Relaxed surfaces of Ca6La6ScHf6Ga6Al6SbO48 (R-3)

Miller indices refer to the conventional cell with roughly a = 18.1 Å, c = 10.9 Å. A slab's termination, or an adsorbate's site, needn't be the most stable one. Unless it was free, the lattice is the bulk crystal's, which may come from another functional.

A (02-21) slab (12 Al, 12 Ca, 12 Ga, 12 Hf, 12 La, 96 O, 2 Sb and 2 Sc atoms), relaxed in r2SCAN with the first 62 atoms held:
160
Lattice="12.7439 0 0 -0.1503 12.743 0 0 0 28.3776" pbc="T T F"
O 11.358 8.882 11.898
O 1.106 10.216 11.879
Sb 3.111 3.148 12.248
Hf 9.483 3.148 12.248
La 4.653 6.364 12.233
Ca 11.046 6.384 12.217
Hf 3.036 9.519 12.248
Hf 9.408 9.519 12.248
Al 4.666 12.658 12.215
Ga 10.925 12.735 12.24
Ga 7.891 6.304 12.256
Al 1.405 6.381 12.281
La 1.418 12.674 12.263
Ca 7.769 12.655 12.279
O 4.965 8.823 12.617
O 7.457 10.157 12.598
O 1.023 2.411 12.747
O 11.413 3.745 12.754
O 9.848 1.201 12.89
O 9.053 7.585 12.94
O 3.512 11.455 12.851
O 2.578 5.229 12.979
O 5.91 0.571 13.466
O 6.674 5.637 13.494
O 0.26 6.96 13.497
O 12.119 12.042 13.49
La 6.309 3.114 13.828
Ga 6.233 9.493 13.802
Ca 12.625 9.469 13.849
Al 12.602 3.095 13.915
O 8.764 3.494 14.173
O 2.375 9.146 14.187
O 9.982 10.002 14.191
O 3.823 2.624 14.338
O 1.895 0.334 14.81
O 10.662 5.873 14.785
O 4.285 6.725 14.752
O 8.095 12.28 14.792
O 12.009 1.865 15.039
O 0.501 4.333 15.03
O 6.885 8.24 15.012
O 5.526 10.728 15.003
Ca 9.496 1.509 15.384
Sc 6.222 6.295 15.433
Hf 12.594 6.295 15.433
Ga 3.025 7.927 15.404
La 9.404 7.902 15.403
Al 9.318 11.149 15.386
Hf 6.146 12.667 15.433
Hf 12.518 12.667 15.433
Al 3.125 1.442 15.481
La 3.039 4.689 15.464
Ga 9.419 4.664 15.463
Ca 2.948 11.082 15.483
O 11.942 8.258 15.836
O 0.434 10.726 15.828
O 6.917 1.863 15.863
O 5.558 4.351 15.855
O 4.348 0.311 16.075
O 8.159 5.866 16.115
O 1.781 6.718 16.082
O 10.548 12.256 16.057
O 3.587 3.676 7.95
O 9.94 9.037 7.895
O 4.328 12.268 8.306
O 10.846 0.382 8.356
O 8.228 6.697 8.603
La 3.19 1.713 8.665
O 1.832 5.917 8.698
O 0.867 1.764 8.814
O 11.796 4.653 8.814
O 5.371 7.987 8.789
La 9.505 10.896 8.844
O 7.067 10.953 8.804
Al 3.089 4.793 9.134
Al 9.429 7.904 9.078
Hf 6.344 6.352 9.188
Ca 3.096 7.782 9.241
Hf 6.182 12.627 9.201
Sc 12.557 12.726 9.18
Ca 9.487 4.924 9.286
Hf -0.071 6.403 9.264
Ga 9.768 1.338 9.358
Ga 3.274 11.29 9.374
O 0.669 8.295 9.541
O 8.171 0.64 9.624
O 5.533 1.797 9.625
O 6.927 4.384 9.56
O 11.922 10.879 9.575
O 10.714 6.901 9.778
O 1.848 12.26 9.784
O 4.325 5.785 9.884
O 10.104 2.834 10.249
O 3.651 9.809 10.24
La 12.645 3.19 10.347
O 8.777 9.012 10.34
Ca 6.345 9.427 10.382
Al 6.294 3.09 10.507
O 2.486 3.583 10.465
Ga 12.578 9.533 10.606
O 12.228 0.727 10.997
O 6.692 6.999 11.04
O 5.683 11.991 10.992
O 0.312 5.699 11.086
O 9.722 11.497 11.537
O 9.128 5.093 11.62
O 2.589 7.555 11.673
O 3.588 1.263 11.784
O 7.477 2.592 11.768
O 4.942 3.73 11.853
O 2.466 2.59 16.618
O 10.06 3.432 16.656
O 3.689 9.118 16.656
O 8.786 9.944 16.71
Al 12.566 9.504 16.929
La 6.031 9.389 16.993
Ga 6.209 3.1 17.087
Ca 12.369 3.223 17.099
O 0.368 0.571 17.337
O 12.148 5.692 17.334
O 6.563 12.009 17.338
O 5.825 6.981 17.366
O 9.762 7.525 17.812
O 3.453 4.906 17.915
O 2.578 11.399 17.936
O 1.03 8.9 18.047
O 11.35 10.163 18.034
O 8.852 1.223 18.093
O 7.485 3.87 18.131
O 5.019 2.446 18.393
Hf 2.897 2.974 18.482
Ca 1.334 6.387 18.538
Al 11.018 6.402 18.534
Ca 4.445 12.714 18.487
La 11.128 0.023 18.595
Ga 4.597 6.221 18.636
La 7.786 6.176 18.615
Al 7.724 12.613 18.574
Hf 2.904 9.439 18.746
Sb 9.468 9.552 18.679
Ga 1.35 12.553 18.682
Hf 9.386 3.134 18.823
O 1.139 3.763 18.966
O 3.352 7.469 19.044
O 9.025 11.509 18.998
O 11.323 2.407 19.055
O 9.883 5.157 19.063
O 7.264 9.301 19.143
O 4.773 10.317 19.121
O 2.696 1.132 19.237
O 12.115 7.215 19.622
O 5.812 5.504 19.793
Al 6.325 10.614 19.75
O 0.045 11.889 19.779
O 6.566 12.306 19.921
Ca 6.392 3.361 20.148
La -0.107 9.445 20.17
Ga 12.618 3.133 20.433
O 8.443 2.958 20.477
O 2.012 9.634 20.464

A (02-21) slab (12 Al, 12 Ca, 12 Ga, 12 Hf, 12 La, 96 O, 2 Sb and 2 Sc atoms), relaxed in r2SCAN with the first 61 atoms held:
160
Lattice="12.7439 0 0 -0.1503 12.743 0 0 0 28.2352" pbc="T T F"
La 1.719 0.083 12.116
Al 4.967 0.067 12.068
Ca 8.07 0.064 12.132
Ga 11.225 0.144 12.093
Sb 3.261 3.3 12.101
Hf 9.633 3.3 12.101
Al 1.556 6.533 12.134
La 4.803 6.517 12.086
Ga 8.041 6.456 12.109
Ca 11.197 6.536 12.07
Hf 3.186 9.671 12.101
Hf 9.558 9.671 12.101
O 5.116 8.975 12.47
O 7.607 10.309 12.451
O 1.174 2.563 12.6
O 11.563 3.897 12.607
O 9.998 1.353 12.743
O 3.662 11.607 12.704
O 2.729 5.381 12.832
O 9.204 7.737 12.793
O 6.06 0.723 13.319
O 6.824 5.789 13.347
O 12.269 12.194 13.343
O 0.41 7.112 13.35
La 6.459 3.266 13.681
Ca 0.031 9.621 13.702
Ga 6.383 9.645 13.656
Al 0.008 3.247 13.768
O 8.914 3.646 14.027
O 2.525 9.298 14.04
O 10.132 10.154 14.044
O 3.973 2.776 14.191
O 10.813 6.025 14.638
O 4.435 6.877 14.605
O 8.246 12.432 14.645
O 2.045 0.487 14.663
O 12.16 2.017 14.892
O 0.651 4.485 14.884
O 7.036 8.392 14.865
O 5.676 10.88 14.857
Ca 9.646 1.661 15.237
Al 9.468 11.301 15.239
Hf 0.075 0.076 15.287
Hf 6.447 0.076 15.287
Al 3.276 1.594 15.334
La 3.19 4.841 15.317
Ga 9.569 4.816 15.316
Hf 0 6.448 15.287
Sc 6.372 6.448 15.287
Ga 3.175 8.079 15.257
La 9.554 8.054 15.256
Ca 3.098 11.234 15.336
O 7.067 2.015 15.717
O 5.708 4.503 15.708
O 12.093 8.41 15.69
O 0.584 10.878 15.681
O 4.498 0.463 15.928
O 1.931 6.87 15.935
O 10.699 12.409 15.91
O 8.309 6.018 15.968
O 8.771 10.119 16.382
O 10.098 9.216 7.719
O 10.983 0.54 8.165
O 4.496 12.45 8.215
O 1.975 6.253 8.255
O 8.418 6.875 8.413
O 1.038 1.848 8.629
O 12.004 4.819 8.647
O 5.567 8.184 8.6
O 7.206 11.144 8.607
La 9.636 11.073 8.69
La 3.303 1.694 8.84
Al 9.595 8.091 8.904
Sc 0.081 0.102 8.989
Hf 6.555 6.554 9.023
Ca 3.296 8.078 8.997
Hf 6.53 0.086 9.083
Ca 9.642 5.076 9.129
Al 3.011 5.245 9.126
Hf 0.051 6.604 9.069
Ga 9.964 1.497 9.233
Ga 3.458 11.421 9.244
O 5.747 2.062 9.315
O 7.128 4.578 9.315
O 0.839 8.478 9.362
O 12.045 11.012 9.396
O 8.384 0.764 9.512
O 1.969 12.346 9.502
O 4.463 5.982 9.576
O 10.884 7.079 9.6
O 2.597 3.74 9.729
O 10.303 3.01 10.088
O 3.883 9.968 10.107
La 0.082 3.323 10.217
O 8.93 9.173 10.175
Ca 6.508 9.629 10.247
Al 6.484 3.318 10.346
Ga -0.001 9.703 10.44
O 12.354 0.856 10.805
O 0.553 5.862 10.851
O 6.854 7.162 10.879
O 5.915 12.169 10.866
O 3.774 1.162 11.292
O 9.287 5.261 11.45
O 9.878 11.641 11.388
O 2.738 7.71 11.466
O 7.695 2.719 11.562
O 5.307 3.976 11.602
O 11.533 9.068 11.73
O 1.3 10.387 11.685
O 2.721 2.744 16.541
O 10.21 3.57 16.522
O 3.778 9.314 16.522
Ca 12.483 3.457 16.804
La 6.175 9.54 16.823
Al -0.056 9.663 16.779
Ga 6.359 3.237 16.929
O 0.418 0.71 17.205
O 12.268 5.855 17.169
O 5.952 7.174 17.196
O 6.681 12.205 17.212
O 9.903 7.69 17.666
O 3.608 5.186 17.767
O 11.407 10.295 17.829
O 1.152 9.134 17.927
O 7.629 4.007 17.996
O 2.727 11.72 17.952
O 9.015 1.363 18.063
O 5.195 2.468 18.14
Ca 4.824 0.147 18.283
La 11.16 0.073 18.37
Ca 1.492 6.547 18.397
Al 11.157 6.539 18.395
Al 7.972 0.028 18.467
La 7.913 6.32 18.461
Ga 4.744 6.472 18.528
Hf 3.287 3.36 18.625
Hf 3.033 9.641 18.636
Sb 9.57 9.643 18.55
Ga 1.348 12.701 18.581
Hf 9.439 3.298 18.793
O 1.252 4.143 18.814
O 9.079 11.589 18.798
O 10.041 5.289 18.939
O 3.477 7.7 18.937
O 4.924 10.466 18.947
O 7.404 9.405 18.987
O 11.54 2.464 19.084
O 2.006 1.596 19.378
Ga 0.524 2.659 19.487
O 12.248 7.378 19.464
O 6.03 5.845 19.642
Al 6.469 10.727 19.606
O 0.038 11.993 19.648
O 6.699 12.414 19.812
La 0.01 9.58 20.049
Ca 6.25 3.626 20.13
O 4.037 3.584 20.32
O 2.125 9.834 20.345
O 8.475 3.169 20.391

A (10-11) slab (12 Al, 12 Ca, 12 Ga, 12 Hf, 12 La, 96 O, 2 Sb and 2 Sc atoms), relaxed in r2SCAN with the first 84 atoms held:
160
Lattice="11.0798 0 0 -3.7509 10.4256 0 0 0 33.4977" pbc="T T F"
O 4.949 5.106 12.296
O 8.038 5.331 12.352
O 2.295 9.488 12.419
O 10.608 0.885 12.472
Al 2.697 7.795 12.813
La 8.297 0.039 12.858
Ga -0.872 2.653 12.885
Ca 0.874 5.283 12.856
O 4.443 8.001 13.126
O 8.399 2.465 13.286
O -0.524 9.007 13.44
O 2.368 1.443 13.496
Ca 4.639 0.741 14.029
O 5.68 3.082 14.025
Al 4.658 4.524 13.96
Al 8.4 5.888 14.007
O 7.456 7.404 13.99
La -2.772 9.845 14.008
O 0.164 3.424 14.197
O 1.73 7.138 14.164
O 2.929 4.287 14.329
O -0.977 6.186 14.38
O 6.025 10.092 14.945
O 6.88 0.636 14.953
Hf 1.875 2.668 15.108
Hf 7.415 2.668 15.108
Hf 0 7.881 15.108
Sb 5.54 7.881 15.108
O 7.951 4.699 15.263
O 5.055 5.67 15.271
O 0.977 9.576 15.836
O 0.822 1.049 15.888
O 3.587 1.911 16.02
O -1.73 8.624 16.053
O 9.151 2.254 16.192
Ca -0.889 4.595 16.187
La 2.772 5.917 16.208
O 3.624 8.357 16.227
Al 2.68 9.873 16.209
Al 10.172 0.812 16.257
O 1.383 3.893 16.721
O 0.524 6.754 16.777
O 6.432 2.871 16.93
O 6.637 7.76 17.091
Ga 4.623 2.683 17.332
Ca 2.877 0.053 17.361
La 6.533 5.297 17.359
Al -2.697 7.967 17.404
O 4.223 4.451 17.744
O 8.785 6.274 17.797
O 6.793 0.005 17.865
O 9.881 0.23 17.921
Ca 8.426 2.087 18.483
Ga 0.946 3.4 18.461
O -0.837 3.859 18.47
O 2.759 6.845 18.519
Ga 0.959 7.312 18.499
La 4.629 8.609 18.48
O 4.307 1.484 18.72
O -2.4 9.159 18.676
O 1.324 1.614 18.829
O 0.584 9.072 18.889
O 7.564 4.191 19.359
O 5.507 6.469 19.404
Hf 0.086 0.123 19.587
Hf 5.626 0.123 19.587
Hf -1.789 5.336 19.587
Sc 3.751 5.336 19.587
O 1.995 4.202 19.769
O -0.062 6.48 19.814
O 6.918 1.599 20.284
O 6.178 9.058 20.345
O 9.902 1.513 20.497
O 3.195 9.188 20.454
La 2.873 2.063 20.694
Ga 6.543 3.359 20.674
O 4.743 3.827 20.654
O 8.339 6.812 20.703
Ga 6.556 7.272 20.712
Ca -0.925 8.584 20.69
O 1.371 0.016 21.253
O 4.46 0.241 21.308
O -1.283 4.398 21.376
O 3.279 6.221 21.429
O 3.184 2.404 7.994
O 6.64 2.668 8.064
O -0.863 8.099 8.053
La 2.783 0.105 8.451
Al 4.885 2.458 8.554
Ca 6.566 4.897 8.681
Ga -2.447 7.914 8.805
O -3.241 9.522 8.796
O 4.962 0.742 8.889
O -0.531 5.079 9.051
O 2.308 5.309 9.109
La 1.045 3.427 9.195
Ga 8 2.098 9.329
O 9.765 1.559 9.351
Ca 0.831 7.072 9.392
O 2.634 8.795 9.508
O 7.919 6.504 9.637
O 4.934 3.791 9.757
O 4.962 6.642 9.78
Ga 4.272 8.314 9.864
O 7.919 3.808 10.095
O 1.639 1.205 10.348
Sc 10.86 0.182 10.387
O -0.04 9.342 10.448
Hf -1.707 5.124 10.623
Hf 3.597 5.157 10.599
Hf 1.744 10.368 10.627
O 7.184 1.146 10.778
O 5.492 9.271 10.8
O 2.399 3.683 11.353
O -0.591 6.722 11.363
O -0.476 3.821 11.534
O 2.459 6.608 11.572
O 4.523 1.436 11.747
Ga 2.733 1.902 11.7
La 6.533 7.111 11.712
Ga -1.016 8.466 11.722
O -2.822 8.91 11.673
Ca 6.399 3.235 11.76
La 0.975 5.333 21.735
Ca 8.419 0.12 21.807
Al -0.894 2.691 21.806
Ga 2.908 7.975 21.778
O 7.008 4.068 22.31
O 1.048 7.764 22.254
O 0.856 2.93 22.455
O 6.047 6.88 22.472
Al -2.743 9.9 22.892
Al 4.769 0.809 22.983
O 3.655 2.221 22.963
La 4.721 4.852 23.03
O -1.676 8.489 23.02
O 9.193 2.031 23.14
O 3.783 8.756 23.146
Ca 8.231 6.293 23.195
O 6.602 9.745 23.2
O 6.479 1.113 23.43
Hf 7.291 2.973 23.887
O 2.296 5.015 23.871
Hf 0.078 8.079 23.919
O -0.499 6.018 24.003
O 1.311 0.703 24.155
Hf 5.688 8.084 24.219
O 0.634 9.973 24.152
Sb 2.005 2.629 24.257
O 5.684 3.615 24.658
O 8.545 4.265 24.804
Al -0.867 4.513 24.765
Al 2.691 6.384 24.827
O 4.366 6.59 24.854
O 7.35 7.479 24.856
Ca 2.83 9.676 24.927
La 10.197 0.898 24.996
O 0.079 3.194 25.261
O 1.615 7.627 25.261
O 5.023 9.681 25.463

A (11-20) slab (12 Al, 12 Ca, 12 Ga, 12 Hf, 12 La, 96 O, 2 Sb and 2 Sc atoms), relaxed in r2SCAN with the first 94 atoms held:
160
Lattice="10.9056 0 0 3.6352 10.4665 0 0 0 34.4731" pbc="T T F"
O 4.89 8.98 12.183
O 1.255 1.423 12.294
O 4.128 1.622 12.273
O 7.763 8.898 12.366
O 6.274 3.748 12.511
O 2.732 6.744 12.506
La 11.816 8.467 12.533
La 8.181 1.982 12.563
Al 4.54 3.327 12.608
Ga 4.535 7.199 12.58
O 13.286 10.403 13.078
O 6.777 0.053 13.24
O 12.183 4.413 13.234
O 7.784 6.089 13.232
Ga 11.805 2.657 13.638
Ca 9.981 5.232 13.722
Al 8.176 7.756 13.675
La 6.36 10.449 13.697
O 10.002 2.82 14.069
O 9.909 7.629 14.088
O 4.149 3.777 14.273
O 4.913 6.67 14.303
Ca 6.346 4.629 14.77
Ca 2.711 5.838 14.768
Ga 13.641 9.856 14.819
Al 6.365 0.616 14.884
O 7.346 2.106 14.909
O 12.63 8.292 14.854
O 1.911 1.905 15.009
O 7.194 8.48 14.977
O 4.632 0.91 15.201
O 4.539 9.564 15.176
O 8.548 4.616 15.723
O 11.419 5.834 15.755
Hf 3.635 2.617 15.931
Hf 9.088 2.617 15.931
Hf 5.453 7.85 15.931
Hf 10.906 7.85 15.931
O 9.628 0.617 16.138
O 10.392 9.866 16.106
O 2.638 4.323 16.661
O 6.367 6.135 16.685
O 5.359 3.328 16.852
O 3.711 7.22 16.884
O 10.829 3.127 16.953
Al 11.811 4.617 16.977
Ga 8.17 5.844 17.042
O 9.181 7.407 17.007
Ca 0.924 0.604 17.092
Ca 8.195 9.862 17.093
O 3.121 1.457 17.589
O 5.993 9.029 17.559
O 8.174 2.413 17.793
O 11.902 8.071 17.774
Ca 8.195 0.001 18.139
Ga 6.371 2.576 18.224
La 4.546 5.25 18.164
Al 13.636 7.944 18.186
O 5.993 0.82 18.627
O 11.398 5.18 18.621
O 14.027 9.611 18.629
O 8.526 5.297 18.783
Al 2.73 1.907 19.254
La 9.995 3.251 19.299
La 9.995 7.233 19.328
Ga 6.371 8.501 19.282
O 0.997 1.485 19.35
O 8.174 8.956 19.356
O 3.142 6.802 19.496
O 3.142 3.612 19.588
O 6.015 3.81 19.568
O 6.015 6.72 19.678
O 9.181 1.154 20.308
O 10.829 9.326 20.394
Hf 0 0 20.463
Hf 5.453 0 20.463
O 3.711 1.141 20.532
Sb 1.818 5.233 20.463
Sc 7.27 5.233 20.463
O 5.359 9.313 20.618
O 8.526 3.747 21.248
O 11.398 6.855 21.338
O 11.398 3.665 21.43
O 8.526 6.656 21.358
O 6.367 1.511 21.57
Ga 8.17 1.965 21.644
La 4.546 3.234 21.597
La 4.546 7.215 21.627
O 13.544 8.981 21.576
Al 11.811 8.56 21.672
O 6.015 5.17 22.143
O 0.514 0.856 22.296
O 3.142 5.286 22.305
O 8.548 9.646 22.298
O 7.184 1.753 8.031
O 4.631 7.555 8.787
La 7.978 0.022 8.932
O 4.522 2.901 8.945
O 10.613 8.386 9.097
Al 6.227 2.611 9.205
Ca 4.601 5.135 9.413
Ga 3.042 7.734 9.529
O 2.437 6.061 9.643
O 6.745 4.23 9.72
O 1.377 0.043 9.843
O 7.784 10.425 9.975
La 2.808 1.913 10.109
Al 9.934 7.212 10.111
La 6.322 8.566 10.09
O 11.817 3.73 10.193
O 8.286 6.753 10.246
O 13.207 9.092 10.435
O 9.602 1.484 10.508
Ga 10.197 3.167 10.537
O 6.63 1.429 10.591
Sc 0.085 0.012 11.329
Hf 7.294 5.263 11.347
O 5.572 6.387 11.267
O 3.522 4.123 11.389
Hf 1.811 5.211 11.367
O 10.98 6.515 11.352
Sb 9.126 10.327 11.394
O 9.087 4.114 11.602
Al 0.887 2.515 22.677
Ga 8.245 7.88 22.711
Ca 6.322 10.432 22.669
La 10.034 5.316 22.808
O 2.622 2.355 23.133
O 6.411 8.09 23.153
O 11.358 9.019 23.285
O 8.47 1.473 23.418
Ca 6.418 0.409 23.74
Ga 6.402 4.627 23.904
Al 2.722 5.848 23.977
O 3.862 7.225 24.004
Ca 13.501 9.76 24.022
O 5.313 3.101 24.065
O 10.955 3.249 24.055
O 9.129 7.135 24.109
O 8.181 4.263 24.162
O 11.903 6.126 24.171
O 4.974 9.805 24.843
O 4.099 0.622 24.893
Hf 3.485 2.647 24.892
Hf 5.593 7.795 24.929
Hf 9.305 2.684 24.975
O 2.986 4.556 25.159
O 6.184 5.906 25.205
Hf 11.108 7.905 25.197
O 10.109 0.983 25.714
O 12.815 8.519 25.682
Al 8.183 9.639 25.729
O 9.866 9.551 25.651
Ga 0.961 0.798 25.816
Ca 8.462 5.928 26.071
Ca 11.66 4.707 26.177
O 7.115 8.393 26.174
O 2.036 2.135 26.254
O 9.547 3.883 26.462
O 10.526 6.57 26.538

A (01-12) slab (12 Al, 12 Ca, 12 Ga, 12 Hf, 12 La, 96 O, 2 Sb and 2 Sc atoms), relaxed in r2SCAN with the first 68 atoms held:
160
Lattice="11.0798 0 0 0 18.1285 0 0 0 26.6247" pbc="T T F"
O 8.68 11.938 11.428
O 3.167 15.224 11.409
Ca 4.639 2.323 11.547
Hf 1.875 4.532 11.533
Hf 7.415 4.532 11.533
Ca 10.191 6.741 11.518
La 4.629 11.363 11.528
Hf 1.875 13.596 11.533
Hf 7.415 13.596 11.533
La 10.202 15.83 11.537
O 6.151 15.254 11.637
O 0.584 11.968 11.656
O 3.227 0.155 12.101
O 8.785 8.995 12.089
La 0.978 1.164 12.181
La 6.533 7.93 12.19
Ga 0.959 10.246 12.186
Al 6.448 16.919 12.155
O 1.383 6.394 12.329
O 8.194 17.254 12.325
O 6.88 2.689 12.402
O 2.759 9.849 12.435
O 3.587 4.325 12.699
O 9.151 4.708 12.679
O 9.776 1.842 12.874
O 4.223 7.385 12.943
O 6.178 12.675 12.928
O 0.822 3.51 13.01
O 6.432 5.609 13.016
O 3.195 12.842 12.959
O 8.7 14.326 13.034
O 0.709 14.55 12.971
Al 10.172 3.486 13.448
O 5.507 9.959 13.389
Ca 4.625 14.757 13.433
O 0.127 17.162 13.371
Ga 4.623 5.644 13.459
Ca 10.155 12.434 13.463
O 11.018 10.172 13.74
O 5.481 17.016 13.654
O 4.728 1.833 13.903
O 10.243 7.229 13.867
Hf 3.751 0 14.108
Sb 9.291 0 14.108
Al 6.431 2.276 14.081
Ga 0.946 6.825 14.086
Sc 3.751 9.064 14.108
Hf 9.291 9.064 14.108
Ga 6.556 11.304 14.13
Al 1.071 15.852 14.135
O 8.339 10.9 14.349
O 2.774 16.295 14.313
O 7.564 7.957 14.476
O 2.021 1.113 14.562
O 7.375 0.967 14.845
Ca 2.877 3.371 14.783
Ca 8.426 5.695 14.753
O 1.995 8.169 14.827
Ga 2.879 12.485 14.757
Al 8.409 14.643 14.768
O 6.793 3.579 15.245
O 9.881 3.802 15.182
O 1.07 12.52 15.2
O 6.68 14.619 15.206
O 4.307 5.287 15.257
O 1.324 5.454 15.288
O 3.279 10.744 15.273
O 8.806 16.287 15.342
O 1.546 1.105 7.971
O 5.282 5.125 7.961
O 9.065 4.862 8.248
O 7.594 7.647 8.213
Ca 6.7 3.542 8.362
O 0.991 10.701 8.457
O 6.457 16.277 8.604
O 7.119 1.166 8.72
Sb 6.033 8.611 8.717
Sc 0.066 0.27 8.931
Al 8.686 6.458 8.895
O 4.46 1.736 9.031
Ga 2.69 1.888 9.036
Hf 5.561 0.016 9.079
O 10.205 7.392 9.053
Hf 10.831 9.221 9.12
Ga 8.113 16.024 9.144
Al 2.473 11.067 9.229
O 3.877 16.969 9.353
O 9.442 17.212 9.365
Ga 9.994 3.803 9.487
Al 4.761 5.501 9.524
O 9.345 10.349 9.466
O 10.476 1.903 9.736
O 3.534 9.823 9.681
Ca 10.254 12.591 9.823
Ca 4.828 14.783 9.762
O 5.21 7.29 10.008
O 2.916 12.547 9.981
O 8.608 14.499 9.993
O 8.304 3.372 10.164
O 3.095 5.603 10.181
O 5.967 12.907 10.282
O 0.427 14.324 10.295
O 0.137 4.737 10.438
O 6.705 9.673 10.412
O 5.671 4.312 10.489
O 1.024 17.531 10.47
O 8.089 6.285 10.606
O 2.346 2.641 10.668
La 8.278 1.194 10.827
Ga 2.816 16.951 10.839
La 2.892 7.822 10.943
O 0.572 8.963 10.865
Al 8.337 10.277 10.917
O 6.011 0.063 10.989
O 9.418 13.44 15.506
O 3.886 13.797 15.5
O 6.055 11.812 15.823
O 0.583 15.413 15.77
O 4.631 8.271 15.881
O 10.301 0.845 16.015
Al 1.047 1.14 16.116
Ga 6.56 8.018 16.088
O 9.833 9.03 16.1
O 4.243 18.123 16.114
La 0.927 10.184 16.296
La 6.548 16.987 16.276
O 1.276 2.854 16.483
Hf 11.029 4.387 16.589
Hf 5.755 4.491 16.592
O 9.907 6.122 16.559
O 6.75 6.275 16.632
La 2.765 6.879 16.587
Hf 0.038 13.476 16.713
Hf 5.593 13.737 16.719
Ca 2.856 15.903 16.707
Ca 8.395 11.252 16.772
O 4.258 3.084 16.855
La 8.315 2.289 16.983
Ga 4.842 1.42 17.052
O 6.868 9.452 17.123
O 1.426 17.878 17.118
La 4.788 10.418 17.218
La 10.458 16.829 17.239
Al 10.231 7.721 17.325
O 10.575 11.678 17.302
O 5.06 15.549 17.278
O 0.962 7.873 17.39
O 6.456 0.96 17.616
O 1.808 13.882 17.807
O 7.329 13.315 17.852
O 9.844 3.724 18.001
O 6.945 3.905 18.003
O 2.478 10.903 18.008
O 4.514 12.648 18.131
O 8.089 16.467 18.064
Al 2.803 12.569 18.167
O 10.151 14.609 18.156
Ga 8.353 14.706 18.184
Ca 8.475 5.662 18.425
O 9.325 7.568 18.746
